Relaxed structures from a DFT study of hexafluorobutadiene adsorbed on hydroxylated hexagonal La2O3(0001), with 10.0 OH per nm²

They can include metastable forms and reference structures, such as a clean host or a free molecule. Learned potentials proposed many of the starting structures, and made any amorphous part.

A slab (C4F6H12La36O60), relaxed in r2SCAN+rVV10 with the first 45 atoms held:
118
Lattice="11.7859 0 0 -5.893 10.2069 0 0 0 33" pbc="T T F"
O 1.963 1.134 5
O 5.891 1.134 5
O 9.82 1.134 5
O -0.001 4.536 5
O 3.927 4.536 5
O 7.856 4.536 5
O -1.966 7.938 5
O 1.963 7.938 5
O 5.891 7.938 5
La -0.001 2.267 5.603
La 3.928 2.267 5.603
La 7.856 2.267 5.603
La -1.965 5.67 5.603
La 1.963 5.67 5.603
La 5.892 5.67 5.603
La -3.93 9.072 5.603
La -0.001 9.072 5.603
La 3.928 9.072 5.603
O 3.926 0 7.106
O 7.855 0 7.106
O 11.784 0 7.106
O 1.962 3.402 7.106
O 5.891 3.402 7.106
O 9.82 3.402 7.106
O -0.002 6.805 7.106
O 3.926 6.805 7.106
O 7.855 6.805 7.106
La 1.96 1.131 8.585
La 5.888 1.131 8.585
La 9.817 1.131 8.585
La -0.005 4.533 8.585
La 3.924 4.533 8.585
La 7.853 4.533 8.585
La -1.969 7.936 8.585
La 1.96 7.936 8.585
La 5.888 7.936 8.585
O -0.004 2.265 9.241
O 3.924 2.265 9.241
O 7.853 2.265 9.241
O -1.968 5.668 9.241
O 1.96 5.668 9.241
O 5.889 5.668 9.241
O -3.933 9.07 9.241
O -0.004 9.07 9.241
O 3.924 9.07 9.241
O 5.873 1.05 11.007
O 1.914 1.157 11.007
O 9.87 1.211 11.04
O 5.889 7.934 10.96
O 3.96 4.566 11.12
O 7.761 4.567 11.065
O 1.95 7.912 11.137
O -1.895 7.867 11.174
O 0.012 4.546 11.28
La 3.901 2.213 11.687
La 7.829 2.229 11.709
La -2.062 5.594 11.744
La 5.876 5.777 11.738
La -3.967 9.084 11.706
La 0.023 9.08 11.671
La 4.006 9.147 11.725
La 0.012 2.208 11.798
La 2.042 5.65 11.781
O -5.674 9.995 13.124
O 5.787 2.712 13.254
O 4.044 7.345 13.277
O 3.62 0.096 13.404
O 8.131 0.268 13.393
O 2.461 3.14 13.37
O 9.067 3.329 13.411
O -4.034 7.119 13.351
H 5.882 3.597 13.691
O 0.095 8.639 14.038
O -1.564 5.881 14.065
O 5.818 5.176 14.193
O 1.779 5.789 14.194
O -0.168 2.379 14.337
La 1.835 1.225 14.683
La -2.079 8.056 14.682
La 5.872 0.75 14.834
La 5.87 7.762 14.774
La 2.234 8.046 14.825
La 3.693 4.485 14.944
La 8.056 4.803 14.883
La 9.508 1.48 14.958
La -0.006 4.564 15.105
O 7.289 2.59 15.704
O 4.449 9.502 15.67
O 4.05 2.086 15.797
O -4.075 9.241 15.761
O 3.829 6.629 16.151
O 1.812 10.059 16.274
O -1.909 3.58 16.378
O 1.803 3.601 16.446
O -2.771 6.481 16.542
O -0.977 9.322 16.573
H 4.223 9.336 16.593
H 7.339 2.566 16.666
O 0.428 7.173 16.655
H -0.146 8.028 16.748
H -4.047 9.012 16.699
H 3.929 2.071 16.752
F 6.583 5.093 17.099
H 4.073 6.639 17.082
H 1.374 9.926 17.12
H -2.15 3.893 17.257
C 6.766 6.546 17.318
H -1.608 9.405 17.295
H 1.865 3.418 17.386
C -3.539 6.667 17.573
H 0.601 6.88 17.555
F -3.356 7.98 18.132
F 5.432 8.246 18.311
C 5.893 6.949 18.401
F -3.116 5.842 18.639
C 5.391 6.248 19.417
F 5.753 5.016 19.713
F 4.399 6.653 20.198

A slab (C4F6H12La36O60), relaxed in r2SCAN+rVV10 with the first 45 atoms held:
118
Lattice="11.7859 0 0 -5.893 10.2069 0 0 0 33" pbc="T T F"
O 1.963 1.134 5
O 5.891 1.134 5
O 9.82 1.134 5
O -0.001 4.536 5
O 3.927 4.536 5
O 7.856 4.536 5
O -1.966 7.938 5
O 1.963 7.938 5
O 5.891 7.938 5
La -0.001 2.267 5.603
La 3.928 2.267 5.603
La 7.856 2.267 5.603
La -1.965 5.67 5.603
La 1.963 5.67 5.603
La 5.892 5.67 5.603
La -3.93 9.072 5.603
La -0.001 9.072 5.603
La 3.928 9.072 5.603
O 3.926 0 7.106
O 7.855 0 7.106
O 11.784 0 7.106
O 1.962 3.402 7.106
O 5.891 3.402 7.106
O 9.82 3.402 7.106
O -0.002 6.805 7.106
O 3.926 6.805 7.106
O 7.855 6.805 7.106
La 1.96 1.131 8.585
La 5.888 1.131 8.585
La 9.817 1.131 8.585
La -0.005 4.533 8.585
La 3.924 4.533 8.585
La 7.853 4.533 8.585
La -1.969 7.936 8.585
La 1.96 7.936 8.585
La 5.888 7.936 8.585
O -0.004 2.265 9.241
O 3.924 2.265 9.241
O 7.853 2.265 9.241
O -1.968 5.668 9.241
O 1.96 5.668 9.241
O 5.889 5.668 9.241
O -3.933 9.07 9.241
O -0.004 9.07 9.241
O 3.924 9.07 9.241
O 5.888 1.059 11.023
O 1.88 1.16 11.036
O 9.898 1.172 11.037
O 5.894 7.924 10.972
O 3.988 4.545 11.088
O 7.804 4.577 11.104
O -1.945 7.908 11.143
O 1.904 7.889 11.095
O 0.001 4.564 11.235
La 3.902 2.195 11.71
La 7.872 2.212 11.677
La -2.036 5.642 11.739
La 5.873 5.76 11.714
La 0.004 9.085 11.664
La 3.937 9.08 11.712
La 0.01 2.267 11.793
La 2.065 5.65 11.754
La -3.987 9.1 11.772
O 5.937 2.834 13.23
O 4.01 7.081 13.195
O 8.15 0.172 13.335
O 9.282 3.224 13.317
O 5.715 9.851 13.276
O 3.528 0.184 13.422
O 2.559 3.189 13.358
O -4.053 7.274 13.39
H 5.887 3.7 13.709
O -0.025 8.758 13.998
O -1.73 5.843 14.117
O 1.621 5.843 14.104
O 0.041 2.387 14.326
O 5.932 5.227 14.318
La 9.874 1.207 14.662
La 5.754 7.761 14.656
La 5.948 0.84 14.826
La 8.114 4.58 14.777
La 3.674 4.674 14.831
La 2.068 1.397 14.922
La -2.036 8.048 14.878
La 1.975 8.001 14.97
La -0.023 4.644 15.174
O 7.811 2.324 15.721
O 4.345 2.482 15.743
O 4.069 9.28 15.688
O -4.152 9.068 15.91
O 3.823 6.595 16.234
O 0.018 6.957 16.246
O 1.9 3.722 16.329
O -1.447 9.918 16.385
O 1.398 9.833 16.494
H 7.844 1.96 16.615
H 3.945 9.226 16.641
H 4.231 2.288 16.68
O -1.993 4.364 16.687
O -3.275 6.481 16.72
H -2.685 5.694 17.009
H 0.616 9.593 17.01
C -4.666 9.312 17.078
H 2.006 3.418 17.234
H 3.96 6.775 17.167
H -0.079 7.124 17.188
H -1.941 10.025 17.202
C 0.706 0.484 17.269
H -2.045 3.667 17.346
F 6.066 8.354 17.335
F 10.402 1.695 17.451
H -3.536 7.021 17.477
F 1.924 1.268 17.604
C -0.419 0.79 18.039
F -3.735 8.933 18.104
C 10.92 0.3 19.192
F 9.727 0.511 19.708
F 5.724 9.697 19.951

A slab (C4F6H12La36O60), relaxed in r2SCAN+rVV10 with the first 45 atoms held:
118
Lattice="11.7859 0 0 -5.893 10.2069 0 0 0 33" pbc="T T F"
O 1.963 1.134 5
O 5.891 1.134 5
O 9.82 1.134 5
O -0.001 4.536 5
O 3.927 4.536 5
O 7.856 4.536 5
O -1.966 7.938 5
O 1.963 7.938 5
O 5.891 7.938 5
La -0.001 2.267 5.603
La 3.928 2.267 5.603
La 7.856 2.267 5.603
La -1.965 5.67 5.603
La 1.963 5.67 5.603
La 5.892 5.67 5.603
La -3.93 9.072 5.603
La -0.001 9.072 5.603
La 3.928 9.072 5.603
O 3.926 0 7.106
O 7.855 0 7.106
O 11.784 0 7.106
O 1.962 3.402 7.106
O 5.891 3.402 7.106
O 9.82 3.402 7.106
O -0.002 6.805 7.106
O 3.926 6.805 7.106
O 7.855 6.805 7.106
La 1.96 1.131 8.585
La 5.888 1.131 8.585
La 9.817 1.131 8.585
La -0.005 4.533 8.585
La 3.924 4.533 8.585
La 7.853 4.533 8.585
La -1.969 7.936 8.585
La 1.96 7.936 8.585
La 5.888 7.936 8.585
O -0.004 2.265 9.241
O 3.924 2.265 9.241
O 7.853 2.265 9.241
O -1.968 5.668 9.241
O 1.96 5.668 9.241
O 5.889 5.668 9.241
O -3.933 9.07 9.241
O -0.004 9.07 9.241
O 3.924 9.07 9.241
O 5.874 1.044 11.005
O 1.924 1.168 10.998
O 9.86 1.208 11.03
O 5.887 7.945 10.95
O 3.97 4.563 11.119
O 7.758 4.565 11.079
O -1.902 7.867 11.188
O 1.956 7.902 11.163
O 0.005 4.551 11.284
La 3.908 2.213 11.688
La 7.828 2.222 11.705
La -2.065 5.593 11.742
La -3.985 9.098 11.707
La 0.023 9.074 11.671
La 4.02 9.152 11.738
La 0.006 2.193 11.8
La 2.041 5.629 11.77
La 5.876 5.799 11.75
O -5.698 10.086 13.065
O 5.806 2.674 13.275
O -4.088 7.131 13.338
O 4.11 7.371 13.316
O 3.605 0.093 13.406
O 8.141 0.253 13.41
O 2.472 3.147 13.373
O 9.093 3.293 13.401
H 5.862 3.573 13.69
O 0.077 8.635 14.036
O -1.614 5.879 14.083
O 5.801 5.142 14.187
O 1.781 5.792 14.171
O -0.164 2.395 14.358
La 1.833 1.243 14.686
La -2.125 8.072 14.65
La 2.236 8.039 14.79
La 5.88 0.727 14.852
La 9.536 1.464 14.949
La 8.037 4.745 14.866
La 5.877 7.682 14.887
La 3.685 4.478 14.968
La -0.01 4.582 15.09
O 7.31 2.551 15.739
O 4.47 9.485 15.693
O 4.054 2.073 15.81
O -4.106 9.281 15.777
O 3.805 6.628 16.123
O 1.827 10.009 16.297
O -1.921 3.635 16.37
O 1.788 3.592 16.441
O -3.161 6.609 16.397
O 0.382 7.107 16.627
O -0.994 9.274 16.567
H 4.114 9.351 16.58
H 7.385 2.517 16.699
H -0.173 7.976 16.722
H -4.064 9.043 16.711
H 3.928 2.059 16.764
F 6.384 5.23 17.051
H 4.032 6.697 17.058
H 1.377 9.869 17.136
H -2.165 3.937 17.253
H -1.61 9.363 17.301
H 1.843 3.43 17.386
H 0.629 6.86 17.524
C 6.616 6.623 17.625
C -3.68 6.71 17.589
F -3.317 7.943 18.2
F -3.035 5.753 18.427
F 4.544 6.925 18.773
C 5.933 6.745 18.867
C 6.346 6.867 20.132
F 7.568 6.691 20.568
F 5.564 7.296 21.11

A slab (C4F6H12La36O60), relaxed in r2SCAN+rVV10 with the first 45 atoms held:
118
Lattice="11.7859 0 0 -5.893 10.2069 0 0 0 33" pbc="T T F"
O 1.963 1.134 5
O 5.891 1.134 5
O 9.82 1.134 5
O -0.001 4.536 5
O 3.927 4.536 5
O 7.856 4.536 5
O -1.966 7.938 5
O 1.963 7.938 5
O 5.891 7.938 5
La -0.001 2.267 5.603
La 3.928 2.267 5.603
La 7.856 2.267 5.603
La -1.965 5.67 5.603
La 1.963 5.67 5.603
La 5.892 5.67 5.603
La -3.93 9.072 5.603
La -0.001 9.072 5.603
La 3.928 9.072 5.603
O 3.926 0 7.106
O 7.855 0 7.106
O 11.784 0 7.106
O 1.962 3.402 7.106
O 5.891 3.402 7.106
O 9.82 3.402 7.106
O -0.002 6.805 7.106
O 3.926 6.805 7.106
O 7.855 6.805 7.106
La 1.96 1.131 8.585
La 5.888 1.131 8.585
La 9.817 1.131 8.585
La -0.005 4.533 8.585
La 3.924 4.533 8.585
La 7.853 4.533 8.585
La -1.969 7.936 8.585
La 1.96 7.936 8.585
La 5.888 7.936 8.585
O -0.004 2.265 9.241
O 3.924 2.265 9.241
O 7.853 2.265 9.241
O -1.968 5.668 9.241
O 1.96 5.668 9.241
O 5.889 5.668 9.241
O -3.933 9.07 9.241
O -0.004 9.07 9.241
O 3.924 9.07 9.241
O 5.889 7.928 10.934
O 1.9 1.162 11.028
O 7.807 4.571 11.041
O 5.845 1.043 11.052
O 9.882 1.153 11.066
O 3.946 4.543 11.062
O 1.948 7.922 11.101
O -1.899 7.903 11.166
O 0.015 4.577 11.344
La 3.879 2.245 11.664
La 7.851 2.246 11.68
La -2.072 5.627 11.74
La 5.864 5.749 11.71
La -3.998 9.083 11.732
La 0.039 9.061 11.678
La 0.005 2.238 11.775
La 2.096 5.703 11.814
La 3.994 9.064 11.763
O 5.826 2.907 13.14
O 4.14 6.951 13.053
O 5.939 9.782 13.184
O -4.04 7.218 13.301
O 7.952 0.455 13.384
O 2.483 3.213 13.377
O 9.188 3.301 13.383
O 3.553 0.149 13.536
H 5.889 3.749 13.674
O -1.712 5.861 14.103
O -0.01 8.661 14.08
O -0.039 2.303 14.243
O 5.924 5.185 14.333
O 1.704 5.922 14.267
La 5.887 0.867 14.576
La 5.794 7.742 14.661
La 1.988 1.374 14.842
La 9.678 1.428 14.813
La -2.112 7.974 14.786
La 3.69 4.656 14.866
La -0.023 4.561 15.013
La 8.077 4.691 14.951
O 3.825 9.263 15.315
La 1.746 7.928 15.484
O 4.244 2.336 15.711
O 7.482 2.357 15.744
O -3.955 6.854 16.15
O 3.942 6.611 16.24
H 4.042 9.107 16.246
O 1.83 3.584 16.323
O -5.046 9.627 16.273
O -1.868 3.616 16.351
O -0.255 6.762 16.386
H 4.215 2.249 16.67
H 7.458 2.201 16.694
O -2.12 9.708 16.737
O 0.417 9.889 16.651
H -1.119 9.784 16.942
F -0.151 1.256 17.064
H -4.076 7.101 17.072
H 3.996 6.69 17.199
H -1.848 3.381 17.282
H 1.832 3.452 17.275
H -0.428 6.837 17.329
C -5.519 10.148 17.339
H -2.662 9.796 17.53
H 0.855 9.958 17.507
F 9.309 0.615 17.842
C 5.219 9.383 18.096
C 3.886 9.584 18.202
F 1.433 0.266 18.253
C 2.774 8.637 18.277
F 5.719 8.17 18.465
F 3.168 7.456 18.897
F 1.767 9.168 19.104

A slab (H12La36O60), relaxed in r2SCAN+rVV10 with the first 45 atoms held:
108
Lattice="11.7859 0 0 -5.893 10.2069 0 0 0 29" pbc="T T F"
O 1.963 1.134 5
O 5.891 1.134 5
O 9.82 1.134 5
O -0.001 4.536 5
O 3.927 4.536 5
O 7.856 4.536 5
O -1.966 7.938 5
O 1.963 7.938 5
O 5.891 7.938 5
La -0.001 2.267 5.603
La 3.928 2.267 5.603
La 7.856 2.267 5.603
La -1.965 5.67 5.603
La 1.963 5.67 5.603
La 5.892 5.67 5.603
La -3.93 9.072 5.603
La -0.001 9.072 5.603
La 3.928 9.072 5.603
O 3.926 0 7.106
O 7.855 0 7.106
O 11.784 0 7.106
O 1.962 3.402 7.106
O 5.891 3.402 7.106
O 9.82 3.402 7.106
O -0.002 6.805 7.106
O 3.926 6.805 7.106
O 7.855 6.805 7.106
La 1.96 1.131 8.585
La 5.888 1.131 8.585
La 9.817 1.131 8.585
La -0.005 4.533 8.585
La 3.924 4.533 8.585
La 7.853 4.533 8.585
La -1.969 7.936 8.585
La 1.96 7.936 8.585
La 5.888 7.936 8.585
O -0.004 2.265 9.241
O 3.924 2.265 9.241
O 7.853 2.265 9.241
O -1.968 5.668 9.241
O 1.96 5.668 9.241
O 5.889 5.668 9.241
O -3.933 9.07 9.241
O -0.004 9.07 9.241
O 3.924 9.07 9.241
O 5.871 7.944 10.934
O 5.87 1.051 11.02
O 1.906 1.165 11.019
O 7.761 4.537 11.046
O 9.878 1.185 11.05
O 3.963 4.551 11.115
O -1.871 7.878 11.128
O 1.958 7.924 11.142
O 0.003 4.566 11.371
La 3.898 2.22 11.689
La 7.841 2.234 11.713
La 5.901 5.787 11.748
La -3.946 9.053 11.678
La 0.014 9.078 11.687
La 4.01 9.115 11.721
La 0.007 2.237 11.773
La -2.127 5.627 11.784
La 2.064 5.659 11.766
O -4.02 7.027 13.061
O -5.586 9.819 13.247
O 5.795 2.702 13.282
O 4.058 7.3 13.269
O 3.637 0.073 13.414
O 8.123 0.253 13.419
O 2.405 3.176 13.355
O 9.159 3.318 13.38
H 5.89 3.589 13.718
O 0.082 8.629 14.069
O 5.815 5.159 14.236
O 1.779 5.821 14.185
O -1.618 5.91 14.168
O -0.173 2.252 14.286
La 1.847 1.162 14.666
La 5.866 0.729 14.827
La 5.965 7.778 14.751
La -2.174 8.045 14.752
La 2.236 8.045 14.805
La 9.511 1.471 14.926
La 0.01 4.483 14.898
La 3.673 4.507 14.915
La 8.045 4.826 14.978
O 4.422 9.475 15.68
O 4.043 2.116 15.781
O 7.305 2.555 15.816
O -3.916 6.839 15.961
O -4.04 9.465 16.019
O 3.919 6.63 16.2
O -1.823 3.646 16.379
O 1.755 3.686 16.424
O 1.807 10.004 16.353
H 4.017 9.376 16.55
H -4.029 8.659 16.567
O -0.998 9.344 16.612
H 3.855 2.08 16.724
H 7.412 2.292 16.736
O 0.344 7.135 16.657
H -0.179 7.997 16.804
H 1.212 9.832 17.091
H 4.016 6.712 17.152
H -1.722 9.581 17.2
H -1.929 3.691 17.332
H 1.738 3.456 17.355
H 0.571 6.799 17.528
